Relaxed structures from a DFT study of an O vacancy near the interface of Al2O3 on Ge(001)

They can include metastable forms and reference structures, such as a clean host or a free molecule. Learned potentials proposed many of the starting structures, and made any amorphous part.

A periodic cell (Al104Ge192H8O179, charge +1, net moment 1 μB), relaxed in HSE06:
483
Lattice="11.3521 11.3521 0 -11.3521 11.3521 0 0.9681 0.4424 29.8057" pbc="T T T"
O -2.821 8.736 0.07
O 8.538 8.733 0.074
Ge -6.346 10.554 0.43
Ge 5.01 10.556 0.431
Ge -9.298 13.31 0.526
Ge 2.052 13.302 0.52
Ge -6.967 15.588 0.486
Ge 4.383 15.589 0.482
Ge -0.758 4.88 0.742
Ge -3.898 12.774 0.678
Ge 7.459 12.779 0.67
Ge -0.759 16.233 0.748
Ge 1.074 6.554 0.811
Ge -3.885 7.447 0.815
Ge 1.074 17.908 0.814
Ge -3.882 18.798 0.821
Ge -1.48 9.704 0.862
Ge -1.475 21.058 0.865
Ge 0.304 3.045 1.933
Ge -8.015 11.65 1.895
Ge 3.337 11.648 1.894
Ge -5.385 14.293 1.922
Ge 5.969 14.294 1.917
Ge 0.303 14.392 1.932
Ge 3.075 5.755 1.959
Ge -5.515 8.798 1.981
Ge 5.84 8.801 1.983
Ge 3.074 17.105 1.96
Ge -2.509 5.853 2.1
Ge 0.242 8.483 2.075
Ge -2.509 17.205 2.107
Ge 0.244 19.837 2.079
Ge -2.577 11.425 2.173
Ge 8.776 11.429 2.17
Ge -9.6 10.126 3.229
Ge 1.75 10.125 3.227
Ge -6.884 7.264 3.334
Ge 4.468 7.266 3.333
Ge -1.069 1.559 3.383
Ge -4.021 4.414 3.365
Ge -1.07 12.908 3.385
Ge -4.022 15.764 3.369
Ge 1.76 4.324 3.469
Ge -4.017 10.018 3.534
Ge 7.337 10.022 3.534
Ge -6.73 12.95 3.491
Ge 4.622 12.953 3.487
Ge 1.759 15.672 3.468
Ge -1.173 7.24 3.616
Ge -1.171 18.593 3.621
Ge -2.555 2.983 4.777
Ge -5.419 5.861 4.784
Ge 5.932 5.862 4.784
Ge -8.27 8.69 4.771
Ge 3.081 8.69 4.769
Ge -10.994 11.493 4.784
Ge 0.359 11.491 4.785
Ge -2.555 14.333 4.78
Ge 0.309 5.76 4.871
Ge -5.376 11.496 4.907
Ge 5.976 11.499 4.906
Ge -8.193 14.309 4.905
Ge 3.16 14.308 4.907
Ge 0.31 17.111 4.873
Ge -2.586 8.662 4.969
Ge -2.587 20.017 4.97
Ge -1.141 4.37 6.249
Ge 1.694 7.252 6.238
Ge -6.836 10.066 6.242
Ge 4.516 10.066 6.24
Ge 1.695 18.604 6.24
Ge -4.01 7.214 6.302
Ge -1.103 10.112 6.254
Ge -9.62 12.886 6.283
Ge -3.938 12.925 6.271
Ge 1.732 12.884 6.285
Ge 7.416 12.927 6.268
Ge -1.142 15.721 6.252
Ge -6.795 15.786 6.256
Ge 4.56 15.786 6.257
Ge -4.011 18.567 6.302
Ge -1.103 21.466 6.254
Ge 0.278 2.967 7.672
Ge -2.549 5.793 7.676
Ge 3.126 5.84 7.666
Ge -5.421 8.666 7.684
Ge 0.272 8.653 7.674
Ge 5.929 8.666 7.684
Ge -8.214 11.468 7.696
Ge -2.518 11.514 7.694
Ge 3.139 11.464 7.699
Ge 8.835 11.518 7.693
Ge 0.277 14.317 7.674
Ge -5.378 14.351 7.673
Ge 5.976 14.351 7.674
Ge -2.551 17.145 7.677
Ge 3.13 17.193 7.669
Ge 0.272 20.008 7.674
Ge -1.116 1.575 9.12
Ge -3.945 4.385 9.1
Ge 1.698 4.408 9.084
Ge -1.149 7.228 9.108
Ge 4.524 7.25 9.095
Ge -6.824 7.253 9.098
Ge -3.972 10.082 9.09
Ge 1.697 10.06 9.084
Ge 7.381 10.084 9.087
Ge -6.794 12.91 9.099
Ge -1.118 12.923 9.122
Ge 4.561 12.908 9.098
Ge -3.95 15.737 9.1
Ge 1.701 15.759 9.083
Ge -1.15 18.582 9.106
Ge 1.695 21.419 9.081
Ge 3.09 2.951 10.51
Ge 0.292 5.822 10.542
Ge 5.978 5.833 10.461
Ge 3.087 8.643 10.505
Ge -2.575 8.65 10.531
Ge 8.777 8.655 10.53
Ge -5.352 11.521 10.543
Ge 0.313 11.496 10.499
Ge 6.003 11.52 10.544
Ge 11.668 11.505 10.501
Ge -2.554 14.321 10.539
Ge 3.092 14.299 10.507
Ge 8.805 14.324 10.54
Ge 0.294 17.177 10.536
Ge 5.985 17.186 10.462
Ge 3.09 20.008 10.499
Ge 4.559 4.401 11.821
Ge 4.563 15.751 11.813
Ge 7.337 7.224 11.949
Ge -6.85 10.089 11.872
Ge -1.132 10.117 11.881
Ge 4.507 10.079 11.867
Ge 10.219 10.127 11.877
Ge -1.102 15.709 11.938
Ge 1.684 1.538 11.999
Ge -1.103 4.357 11.951
Ge -4.009 7.22 11.958
Ge 1.687 7.273 11.982
Ge -3.924 12.916 12.016
Ge 1.684 12.88 11.992
Ge 7.437 12.916 12.013
Ge 1.686 18.64 11.969
Ge 3.176 17.145 13.235
Ge -2.532 5.782 13.332
Ge 3.172 5.778 13.26
Ge -5.495 8.671 13.304
Ge 5.857 8.669 13.31
Ge -5.417 14.408 13.314
Ge 5.94 14.407 13.305
Ge -2.534 17.138 13.31
Ge 0.253 8.773 13.36
Ge 3.129 11.426 13.383
Ge -8.214 11.45 13.392
Ge -2.42 11.504 13.417
Ge 8.943 11.513 13.425
Ge 0.195 14.226 13.446
Ge 0.262 20.144 13.354
Ge 0.204 2.886 13.463
Ge -4.02 10.095 14.611
Ge 7.339 10.099 14.608
Ge 1.796 15.683 14.603
Ge 1.798 4.323 14.653
Ge -1.182 7.314 14.693
Ge 4.661 12.835 14.691
Ge -6.705 12.862 14.724
Ge -1.195 18.686 14.66
Ge 4.473 7.203 14.759
Ge -3.887 15.681 14.779
Ge 7.452 15.676 14.794
Ge 4.468 18.56 14.751
Ge 1.646 10.143 14.915
Ge 1.639 21.534 14.914
Ge -1.24 12.975 15.125
Ge 10.123 12.988 15.141
Ge 0.412 5.904 15.836
Ge 0.403 17.268 15.776
Ge -5.116 6.046 16.013
Ge 6.265 6.057 15.999
Ge -2.824 8.572 16.043
Ge 8.539 8.588 16.046
Ge -4.909 11.86 15.987
Ge 6.44 11.852 15.99
Ge 3.102 14.141 16.032
Ge -8.248 14.154 16.116
Ge 2.784 19.741 16.134
Ge 2.788 8.36 16.167
Ge -3.408 13.833 16.39
Ge 7.938 13.819 16.391
Ge 0.547 11.774 16.539
Ge 0.568 0.461 16.575
O -3.925 7.24 16.699
O 7.449 7.255 16.683
O 1.502 7.072 16.824
O 1.468 18.462 16.761
H -0.303 5.225 17.021
O 1.715 13.314 16.998
H -0.292 16.609 16.992
O 1.763 1.924 17.099
O -2.252 9.484 17.384
O 9.108 9.479 17.402
H -5.439 11.492 17.36
H 5.895 11.489 17.358
O -4.939 14.498 17.391
O 6.373 14.476 17.392
O -7.764 9.099 17.475
O 3.601 9.116 17.477
O 3.562 14.879 17.609
O 3.596 3.541 17.654
O 5.788 5.842 17.725
O 5.747 17.182 17.745
O 0.362 11.016 18.077
O -2.603 13.703 18.068
O 8.7 13.683 18.074
O 0.333 22.378 18.089
O -4.866 9.165 18.214
O 6.49 9.157 18.225
Al 1.827 14.584 18.403
Al 5.245 15.536 18.393
Al -6.091 15.57 18.407
Al 6.606 7.345 18.548
Al -4.741 7.355 18.542
Al 0.914 18.148 18.493
Al 1.841 3.154 18.582
Al 0.991 6.754 18.585
Al -6.561 9.178 18.685
Al 4.793 9.174 18.702
O 1.746 16.512 18.704
O 1.697 5.09 18.804
O 0.056 3.066 18.998
Al -2.989 9.368 18.993
Al 8.345 9.363 19.002
Al -4.275 13.769 18.988
Al 7.047 13.758 18.996
O 0.131 14.447 19.023
O 1.211 19.684 19.138
O 1.261 8.325 19.182
O -5.535 12.624 19.221
O -0.599 6.201 19.33
O 5.775 12.63 19.254
O -0.599 17.536 19.334
O -3.207 7.576 19.396
Al 0.353 9.785 19.371
O -3.204 18.915 19.392
Al 0.326 21.152 19.377
O -6.278 7.679 19.578
O 5.07 7.673 19.582
Al -1.464 13.573 19.552
Al 9.866 13.578 19.552
O -4.738 15.299 19.742
O 6.553 15.298 19.739
O 4.374 4.769 19.835
O -1.279 9.165 19.833
O -6.885 10.395 19.924
O 4.466 10.39 19.942
O 4.265 15.941 19.853
O -1.292 20.507 19.863
Al -0.157 4.58 20.043
O -3.62 10.658 20.05
O 7.719 10.659 20.058
Al -0.144 15.937 20.063
O 2.496 3.016 20.232
Al -5.307 11.285 20.211
Al 6.035 11.284 20.234
Al 2.732 16.572 20.205
Al 2.713 4.927 20.328
Al -1.556 7.434 20.325
Al -1.574 18.779 20.33
O -3.208 13.246 20.351
O 8.108 13.245 20.363
O -1.055 12.063 20.561
O 10.27 12.053 20.569
O -1.592 3.742 20.699
O 1.38 10.696 20.694
O -1.541 15.079 20.717
O 1.367 22.047 20.692
O 2.958 6.575 21.08
Al -8.243 10.5 21.089
Al 3.111 10.462 21.102
Al -5.725 15.771 21.141
O 2.971 18.085 21.051
Al 5.598 15.735 21.168
O 1.209 16.298 21.187
O 1.065 4.968 21.277
Al 4.533 7.486 21.269
Al 4.602 18.945 21.301
Al -2.784 11.658 21.353
Al 8.557 11.658 21.364
Al 0.306 11.802 21.649
Al -2.93 14.463 21.624
Al 8.41 14.46 21.63
O 5.656 6.116 21.707
O -0.187 7.373 21.709
Al 11.633 11.795 21.659
O 5.631 17.457 21.664
O -0.174 18.646 21.73
O -2.575 6.958 21.814
O -2.572 18.321 21.816
Al 2.739 2.397 21.879
Al 1.397 6.613 21.918
Al 1.431 17.969 21.94
O -7.806 9.043 22.031
O 3.527 8.981 22.016
O -5.078 11.495 21.988
O 6.274 11.502 22.009
O -7.883 12.017 22.013
Al 2.78 13.721 22.024
O -5.118 8.475 22.106
O 6.258 8.496 22.117
O 3.464 11.986 22.058
O -6.768 14.641 22.072
O 4.499 14.619 22.097
O 0.986 1.892 22.33
Al -4.277 6.93 22.266
Al 7.077 6.962 22.288
O 1.014 13.285 22.293
O 7.218 15.538 22.331
O -4.068 15.571 22.336
O -2.525 13.011 22.581
O 8.816 13.014 22.588
O -2.837 10.32 22.666
O 8.516 10.324 22.68
Al -1.307 7.094 23.049
Al 6.782 9.843 23.12
Al -4.579 9.852 23.101
Al -6.427 11.95 23.061
Al 4.934 11.914 23.095
Al -1.324 18.428 23.065
O -0.054 10.912 23.156
O 11.292 10.884 23.158
O 2.592 3.251 23.502
O 1.701 6.709 23.579
O 2.585 14.569 23.61
O 1.769 17.943 23.587
Al 3.864 9.045 23.775
Al -7.48 9.089 23.788
Al -7.039 14.799 23.819
O -3.967 6.415 23.939
O 5.132 10.345 23.886
O -6.212 10.379 23.877
Al 4.308 14.79 23.887
Al -1.571 10.24 23.958
Al 9.781 10.237 23.969
O -3.934 17.779 23.953
Al 0.913 2.691 24.054
Al 0.885 14.035 24.109
Al -4.23 15.928 24.097
Al 7.11 15.923 24.104
O -0.969 5.779 24.225
O -1.335 8.449 24.163
O -0.959 17.115 24.229
O -1.321 19.793 24.167
O -6.514 13.167 24.318
Al -2.481 13.171 24.299
O 4.851 13.153 24.331
Al 8.878 13.177 24.305
O -1.049 2.89 24.42
O 4.438 7.571 24.392
O -1.042 14.226 24.426
O 4.434 18.947 24.374
O -3.972 14.107 24.547
O -6.034 16.113 24.532
O 5.304 16.12 24.535
O 2.604 10.014 24.644
Al 1.06 10.9 24.577
O 7.378 14.112 24.552
Al 1.056 22.271 24.573
Al 0.777 5.921 24.72
O -8.754 10.027 24.652
Al 0.778 17.258 24.739
O -4.212 9.09 24.815
O 7.153 9.094 24.839
O -2.315 11.542 24.979
O 9.04 11.547 24.987
O 1.327 1.237 25.06
O 1.318 12.571 25.071
O 0.875 4.237 25.178
O 0.85 15.579 25.213
Al -1.411 4.391 25.384
Al -3.712 7.443 25.364
Al 7.647 7.445 25.381
Al -1.407 15.731 25.4
Al 4.889 17.698 25.443
Al 4.903 6.322 25.451
O -0.133 10.051 25.575
O -0.133 21.413 25.58
O -3.192 4.702 25.663
O -3.184 16.044 25.663
Al -0.635 8.243 25.928
Al -0.63 19.606 25.935
O 0.671 6.979 26.133
Al -6.166 12.802 26.06
Al 5.192 12.791 26.08
O 0.678 18.341 26.125
Al -4.931 9.956 26.247
O -4.762 11.71 26.164
O 6.595 11.706 26.177
Al 6.429 9.951 26.27
Al -4.036 14.568 26.306
Al 7.319 14.574 26.311
O -2.307 7.617 26.392
Al 3.251 10.142 26.373
Al -8.108 10.154 26.38
O -2.295 18.974 26.404
O -5.018 6.874 26.462
O 6.345 6.865 26.474
O -7.629 11.936 26.478
O 3.723 11.93 26.478
O 2.755 3.103 26.681
O 3.765 5.871 26.729
Al -2.95 11.645 26.71
Al 8.409 11.649 26.718
O 2.75 14.452 26.697
O 3.752 17.229 26.717
Al -9.229 12.797 26.773
Al 2.124 12.788 26.794
O -2.812 13.47 26.844
O 8.541 13.475 26.848
O -5.663 14.298 26.818
O 5.687 14.3 26.814
O -6.473 9.594 26.932
O 4.883 9.594 26.947
Al 0.904 3.837 26.956
O -0.905 4.052 27.04
O 2.761 8.504 26.967
Al 0.895 15.184 26.989
O 2.755 19.865 26.97
O -0.914 15.393 27.061
O -9.664 10.973 27.223
O 1.689 10.961 27.222
Al 2.14 6.837 27.271
O -3.438 9.937 27.3
O 7.924 9.94 27.318
Al 2.138 18.198 27.274
Al -0.092 10.554 27.434
Al -0.088 21.915 27.438
O 0.575 2.166 27.483
O 0.571 13.508 27.494
Al 3.431 4.361 27.639
O -0.65 8.891 27.64
O -1.375 11.719 27.576
O 9.982 11.729 27.582
Al 3.427 15.721 27.641
O -0.639 20.249 27.646
Al -1.224 13.605 27.759
Al 10.137 13.618 27.752
O 1.754 5.097 27.867
Al -2.376 8.644 27.927
Al 8.987 8.647 27.941
O 1.751 16.455 27.875
Al -4.965 6.822 28.274
Al 6.393 6.817 28.284
Al 3.881 8.606 28.434
Al 3.878 19.966 28.434
O -3.356 7.452 28.894
H -5.802 10.504 28.879
H 5.547 10.507 28.882
O -5.126 16.543 28.887
O 6.209 16.545 28.873
O -3.35 18.804 28.901
O 2.547 7.322 28.975
Al -9.224 11.041 28.992
Al 2.128 11.026 28.991
O -8.774 12.718 28.999
O 2.581 12.706 28.99
O 2.549 18.678 28.978
O -6.103 7.798 29.057
O 5.251 7.792 29.064
H -0.375 5.033 29.177
H -0.381 16.386 29.186
O 0.415 10.767 29.293
O 0.418 22.125 29.298
O 3.943 3.771 29.376
O -8.051 9.931 29.439
O 3.301 9.92 29.445
O -1.797 13.939 29.4
O 9.557 13.951 29.394
O 3.94 15.122 29.374
O -4.068 12.098 29.692
O 7.286 12.103 29.688

A periodic cell (Al104Ge192H8O179), relaxed in HSE06:
483
Lattice="11.3521 11.3521 0 -11.3521 11.3521 0 0.9681 0.4424 29.8057" pbc="T T T"
O -2.821 8.741 0.067
O 8.535 8.742 0.078
Ge -6.343 10.556 0.429
Ge 5.01 10.558 0.433
Ge -9.295 13.311 0.527
Ge 2.06 13.308 0.52
Ge -6.966 15.589 0.487
Ge 4.385 15.588 0.471
Ge -0.755 4.879 0.743
Ge -3.886 12.776 0.669
Ge 7.464 12.78 0.674
Ge -0.755 16.229 0.738
Ge 1.077 6.554 0.808
Ge -3.886 7.449 0.803
Ge 1.077 17.904 0.805
Ge -3.881 18.802 0.817
Ge -1.477 9.706 0.853
Ge -1.474 21.06 0.865
Ge 0.306 3.044 1.937
Ge -8.012 11.65 1.896
Ge 3.34 11.652 1.896
Ge -5.379 14.292 1.917
Ge 5.97 14.296 1.915
Ge 0.309 14.395 1.931
Ge 3.075 5.753 1.962
Ge -5.512 8.798 1.979
Ge 5.84 8.8 1.984
Ge 3.077 17.103 1.954
Ge -2.51 5.855 2.094
Ge 0.244 8.485 2.069
Ge -2.505 17.204 2.098
Ge 0.247 19.834 2.073
Ge -2.572 11.426 2.17
Ge 8.779 11.428 2.175
Ge -9.598 10.123 3.228
Ge 1.753 10.125 3.225
Ge -6.883 7.262 3.331
Ge 4.469 7.264 3.335
Ge -1.066 1.557 3.387
Ge -4.02 4.415 3.363
Ge -1.065 12.908 3.382
Ge -4.018 15.764 3.366
Ge 1.761 4.323 3.475
Ge -4.014 10.018 3.532
Ge 7.338 10.02 3.536
Ge -6.725 12.95 3.491
Ge 4.626 12.953 3.489
Ge 1.762 15.674 3.468
Ge -1.172 7.241 3.612
Ge -1.168 18.59 3.616
Ge -2.555 2.983 4.778
Ge -5.419 5.859 4.784
Ge 5.935 5.859 4.785
Ge -8.269 8.686 4.771
Ge 3.082 8.69 4.77
Ge -10.991 11.488 4.786
Ge 0.36 11.49 4.785
Ge -2.552 14.332 4.779
Ge 0.306 5.761 4.873
Ge -5.373 11.493 4.909
Ge 5.978 11.497 4.909
Ge -8.19 14.305 4.91
Ge 3.161 14.307 4.907
Ge 0.312 17.109 4.874
Ge -2.586 8.661 4.97
Ge -2.584 20.012 4.971
Ge 1.693 7.253 6.24
Ge -6.834 10.06 6.244
Ge 4.516 10.065 6.243
Ge 1.697 18.6 6.243
Ge -1.144 4.368 6.253
Ge -4.011 7.211 6.304
Ge -1.103 10.111 6.255
Ge -9.618 12.877 6.289
Ge -3.934 12.923 6.271
Ge 1.733 12.882 6.287
Ge 7.416 12.926 6.271
Ge -1.139 15.717 6.254
Ge -6.79 15.783 6.26
Ge 4.56 15.784 6.259
Ge -4.008 18.562 6.305
Ge -1.101 21.46 6.258
Ge 0.276 2.961 7.673
Ge -2.555 5.788 7.682
Ge 3.127 5.84 7.667
Ge -5.423 8.66 7.689
Ge 0.272 8.654 7.678
Ge 5.931 8.664 7.685
Ge -8.212 11.456 7.706
Ge -2.517 11.511 7.699
Ge 3.138 11.462 7.703
Ge 8.835 11.514 7.695
Ge -5.373 14.346 7.678
Ge 0.279 14.313 7.679
Ge 5.974 14.347 7.678
Ge -2.547 17.14 7.682
Ge 3.129 17.187 7.674
Ge 0.273 20.002 7.68
Ge -1.119 1.572 9.125
Ge 1.7 4.403 9.08
Ge -1.151 7.225 9.107
Ge 4.524 7.25 9.099
Ge -3.974 10.078 9.093
Ge 1.696 10.061 9.092
Ge 7.381 10.081 9.091
Ge -6.789 12.903 9.103
Ge -1.116 12.919 9.129
Ge 4.558 12.905 9.105
Ge -3.942 15.73 9.108
Ge 7.398 15.733 9.11
Ge 1.701 15.754 9.092
Ge -1.146 18.575 9.115
Ge 4.525 18.599 9.107
Ge 1.698 21.404 9.096
Ge 3.094 2.949 10.506
Ge 0.291 5.814 10.534
Ge 5.98 5.83 10.461
Ge -2.58 8.643 10.532
Ge 3.088 8.645 10.512
Ge 8.778 8.653 10.532
Ge 0.314 11.495 10.513
Ge 6 11.516 10.549
Ge 11.669 11.501 10.502
Ge 3.087 14.29 10.519
Ge 8.795 14.317 10.548
Ge 5.971 17.176 10.478
Ge 3.085 19.986 10.524
Ge -5.351 11.514 10.553
Ge -2.546 14.314 10.553
Ge 0.296 17.168 10.551
Ge 4.566 4.393 11.819
Ge 4.547 15.742 11.836
Ge -1.107 4.357 11.947
Ge 7.338 7.221 11.948
Ge -6.854 10.082 11.883
Ge -1.136 10.105 11.883
Ge 4.504 10.082 11.882
Ge 10.221 10.123 11.881
Ge 1.687 1.539 11.994
Ge -4.017 7.216 11.961
Ge 1.687 7.259 11.974
Ge -3.915 12.903 12.027
Ge 1.685 12.876 12.015
Ge 7.424 12.912 12.027
Ge -1.092 15.697 11.96
Ge 1.685 18.612 12.007
Ge -2.542 5.774 13.331
Ge 3.179 5.774 13.254
Ge -5.506 8.66 13.314
Ge 5.862 8.667 13.313
Ge -5.407 14.404 13.315
Ge 5.917 14.392 13.326
Ge -2.53 17.141 13.309
Ge 3.153 17.093 13.298
Ge 0.245 8.744 13.351
Ge 3.133 11.429 13.41
Ge -8.219 11.456 13.396
Ge -2.412 11.486 13.433
Ge 8.941 11.51 13.426
Ge 0.259 20.144 13.365
Ge 0.205 2.889 13.451
Ge 0.207 14.22 13.486
Ge 1.802 4.322 14.643
Ge -4.028 10.085 14.619
Ge 7.341 10.098 14.614
Ge -1.196 7.302 14.696
Ge -6.698 12.861 14.724
Ge 4.617 12.866 14.75
Ge 1.779 15.647 14.729
Ge -1.192 18.679 14.665
Ge 4.489 7.186 14.759
Ge -3.868 15.67 14.775
Ge 7.434 15.679 14.791
Ge 4.448 18.556 14.761
Ge 1.646 10.093 14.895
Ge 1.628 21.555 14.921
Ge 10.111 13.012 15.124
Ge -1.2 12.93 15.151
Ge 0.406 5.891 15.829
Ge 0.385 17.279 15.831
Ge -5.137 6.04 16.021
Ge 6.284 6.042 15.998
Ge 8.543 8.582 16.048
Ge -4.899 11.864 15.991
Ge 6.427 11.854 15.981
Ge -2.839 8.559 16.053
Ge -8.24 14.159 16.109
Ge 2.767 19.764 16.13
Ge 2.792 8.329 16.161
Ge 3.051 14.081 16.204
Ge -3.369 13.82 16.379
Ge 7.915 13.826 16.39
Ge 0.541 0.504 16.566
Ge 0.59 11.677 16.556
O -3.942 7.229 16.705
O 7.459 7.244 16.682
O 1.409 18.557 16.744
O 1.492 7.057 16.821
H -0.302 5.2 17.012
H -0.342 16.65 17.031
O 1.763 1.941 17.086
O 1.856 12.997 17.137
O -7.739 9.118 17.447
O -2.259 9.462 17.394
O 9.102 9.471 17.409
H -5.433 11.5 17.362
H 5.93 11.478 17.363
O -4.908 14.502 17.375
O 6.369 14.479 17.386
O 3.58 9.1 17.477
O 3.613 3.534 17.647
O 5.785 5.839 17.717
O 5.725 17.168 17.746
O 3.559 14.721 17.786
O -2.564 13.713 18.044
O 0.337 10.911 18.076
O 8.696 13.68 18.065
O 0.241 22.497 18.104
O 6.473 9.147 18.207
O -4.864 9.163 18.22
Al 5.219 15.517 18.416
Al -6.072 15.56 18.398
Al 6.597 7.341 18.55
Al 0.89 18.305 18.516
Al 1.844 3.15 18.58
Al 0.982 6.722 18.58
Al -4.764 7.348 18.55
Al -6.564 9.195 18.683
Al 4.78 9.163 18.696
O 1.709 5.074 18.794
O 1.677 16.756 18.76
Al 2.042 13.895 18.887
O 0.059 3.055 18.998
Al -3.004 9.357 19.002
Al 8.327 9.363 19.007
Al 7.041 13.749 18.989
Al -4.23 13.791 18.977
O 0.248 14.353 19.003
O 1.212 19.856 19.096
O 1.259 8.271 19.213
O 5.774 12.614 19.228
O -5.503 12.659 19.224
O -0.612 6.172 19.322
O -0.626 17.619 19.307
O -3.227 7.558 19.403
Al 0.343 9.727 19.395
O -3.229 18.926 19.411
Al 0.268 21.26 19.388
Al -1.386 13.591 19.523
Al 9.863 13.564 19.541
O -6.293 7.696 19.579
O 5.062 7.666 19.58
O -4.711 15.322 19.721
O 6.545 15.283 19.735
O 4.388 4.755 19.827
O -1.297 9.131 19.844
O -6.889 10.429 19.905
O 4.454 10.379 19.932
Al 0.01 15.979 19.89
O 4.277 16.027 19.857
O -1.32 20.537 19.878
Al -0.16 4.561 20.047
O -3.62 10.674 20.042
O 7.695 10.656 20.058
Al 2.729 16.663 20.138
O 2.505 3.008 20.228
Al -5.305 11.309 20.206
Al 6.013 11.283 20.232
Al 2.729 4.918 20.322
Al -1.571 7.405 20.323
O -3.157 13.281 20.327
Al -1.58 18.793 20.336
O 8.104 13.236 20.354
O -1.043 12.04 20.524
O 10.261 12.044 20.571
O -1.456 15.126 20.608
O -1.593 3.726 20.691
O 1.363 10.644 20.695
O 1.358 22.113 20.697
O 2.974 6.552 21.093
Al 3.1 10.45 21.099
Al -8.252 10.525 21.075
Al -5.698 15.771 21.126
O 2.973 18.13 21.08
Al 5.592 15.754 21.155
O 1.247 16.287 21.179
O 1.071 4.958 21.265
Al 4.541 7.48 21.273
Al -2.755 11.688 21.319
Al 4.597 18.959 21.307
Al 8.539 11.654 21.36
Al 0.297 11.774 21.636
Al -2.827 14.521 21.571
Al 8.4 14.459 21.619
O 5.675 6.112 21.699
O -0.192 7.346 21.702
Al 11.62 11.825 21.677
O 5.637 17.473 21.664
O -0.154 18.654 21.732
O -2.578 6.954 21.821
Al 2.718 13.718 21.781
O -2.562 18.35 21.831
Al 2.737 2.403 21.879
Al 1.401 6.603 21.909
O 3.526 8.964 22.011
O -7.793 9.086 22.026
O -5.091 11.505 21.984
O 6.255 11.502 22.006
O -7.889 12.034 22.016
O 3.434 11.955 22.049
O 4.567 14.575 22.034
Al 1.436 17.934 21.952
O -5.114 8.49 22.103
O 6.246 8.497 22.12
O -6.741 14.649 22.067
O 0.974 1.922 22.338
Al -4.28 6.941 22.27
Al 7.087 6.972 22.285
O 0.959 13.25 22.29
O -3.998 15.588 22.314
O 7.241 15.557 22.328
O -2.475 13.045 22.541
O -2.84 10.349 22.649
O 8.811 13.015 22.581
O 8.502 10.331 22.683
Al -1.305 7.091 23.048
Al -4.579 9.876 23.085
Al 6.762 9.858 23.113
O -0.061 10.879 23.142
Al 4.894 11.928 23.075
Al -6.432 11.96 23.06
Al -1.299 18.438 23.062
O 11.281 10.903 23.168
O 2.571 14.575 23.446
O 2.604 3.261 23.496
O 1.69 6.705 23.574
O 1.769 17.959 23.601
Al 3.863 9.045 23.766
Al -7.478 9.105 23.78
Al -7.024 14.808 23.808
Al 4.278 14.775 23.781
O -3.985 6.418 23.943
Al -1.581 10.244 23.944
O -6.208 10.395 23.888
O 5.118 10.356 23.884
Al 9.768 10.244 23.969
Al 0.914 14.027 24.027
O -3.94 17.788 23.953
Al 0.919 2.704 24.057
Al -4.209 15.93 24.074
Al 7.089 15.918 24.093
O -0.976 5.78 24.233
O -1.342 8.451 24.156
O -0.953 17.123 24.235
O -1.317 19.803 24.169
O -6.52 13.175 24.318
Al -2.469 13.183 24.257
O 4.824 13.163 24.318
Al 8.87 13.182 24.295
O -1.058 2.896 24.427
O 4.435 7.573 24.393
O -1.041 14.238 24.413
O 4.437 18.959 24.361
O -3.968 14.102 24.529
O -6.017 16.116 24.52
O 5.277 16.106 24.492
O 2.596 10.001 24.64
Al 1.058 10.897 24.551
O 7.368 14.105 24.556
Al 1.052 22.276 24.575
Al 0.772 5.921 24.721
O -8.755 10.036 24.652
Al 0.786 17.249 24.741
O -4.207 9.104 24.805
O 7.144 9.107 24.837
O -2.316 11.559 24.961
O 9.034 11.557 24.991
O 1.329 12.571 25.036
O 1.328 1.244 25.06
O 0.884 4.238 25.176
O 0.885 15.564 25.18
Al -1.433 4.395 25.385
Al 4.912 6.321 25.442
Al -3.721 7.453 25.355
Al 7.643 7.457 25.374
Al -1.405 15.728 25.385
Al 4.886 17.687 25.407
O -0.132 10.056 25.569
O -3.18 16.041 25.65
O -0.13 21.418 25.586
O -3.211 4.701 25.661
Al -0.638 8.249 25.919
Al -0.626 19.605 25.934
O 0.669 6.983 26.131
Al -6.172 12.811 26.057
Al 5.174 12.811 26.057
O 0.678 18.333 26.133
Al -4.934 9.969 26.232
O -4.764 11.723 26.158
O 6.582 11.723 26.178
Al 6.419 9.967 26.263
Al -4.037 14.567 26.285
Al 7.302 14.575 26.311
O -5.026 6.875 26.45
O -2.313 7.623 26.384
Al 3.248 10.139 26.361
Al -8.107 10.155 26.377
O -2.3 18.985 26.399
O 6.347 6.869 26.473
O -7.631 11.939 26.48
O 3.72 11.924 26.465
O 2.754 3.101 26.684
O 3.77 5.87 26.722
Al -2.949 11.66 26.693
Al 8.398 11.662 26.72
Al 2.117 12.78 26.743
O 2.761 14.435 26.671
O 3.763 17.223 26.699
Al -9.232 12.799 26.771
O -5.666 14.309 26.808
O 5.666 14.316 26.815
O -6.471 9.602 26.932
O -2.821 13.48 26.86
O 8.523 13.486 26.873
Al 0.902 3.84 26.953
O -0.908 4.057 27.037
O 2.76 8.505 26.967
O 4.88 9.596 26.951
Al 0.914 15.172 26.954
O -0.895 15.395 27.043
O 2.759 19.862 26.964
O -9.665 10.976 27.224
O 1.688 10.963 27.213
Al 2.142 6.839 27.265
O -3.44 9.949 27.288
O 7.915 9.953 27.316
Al 2.15 18.185 27.264
Al -0.093 10.558 27.418
Al -0.093 21.92 27.434
O 0.572 2.17 27.484
O 0.578 13.5 27.471
Al 3.434 4.362 27.632
O -0.656 8.896 27.632
O -1.374 11.725 27.56
O 9.978 11.736 27.579
Al 3.453 15.7 27.608
O -0.645 20.254 27.647
Al -1.216 13.61 27.744
Al 10.132 13.623 27.753
O 1.757 5.1 27.862
Al -2.383 8.654 27.912
Al 8.979 8.657 27.93
O 1.773 16.437 27.855
Al -4.969 6.824 28.259
Al 6.39 6.824 28.281
Al 3.882 8.614 28.43
Al 3.879 19.966 28.426
O -3.36 7.461 28.883
H -5.801 10.506 28.878
H 5.547 10.509 28.883
O 6.22 16.549 28.87
O -5.123 16.551 28.893
O -3.352 18.813 28.897
O 2.551 7.32 28.973
Al -9.225 11.04 28.99
Al 2.126 11.035 28.98
O -8.776 12.717 29.006
O 2.578 12.71 29.005
O 2.551 18.672 28.969
O -6.104 7.796 29.053
O 5.25 7.797 29.065
H -0.369 5.027 29.179
H -0.367 16.381 29.172
O 0.413 10.77 29.284
O 0.415 22.13 29.298
O 3.945 3.773 29.376
O -8.054 9.927 29.437
O 3.294 9.924 29.443
O -1.776 13.936 29.397
O 9.569 13.951 29.404
O 3.951 15.117 29.364
O -4.065 12.101 29.694
O 7.289 12.103 29.694
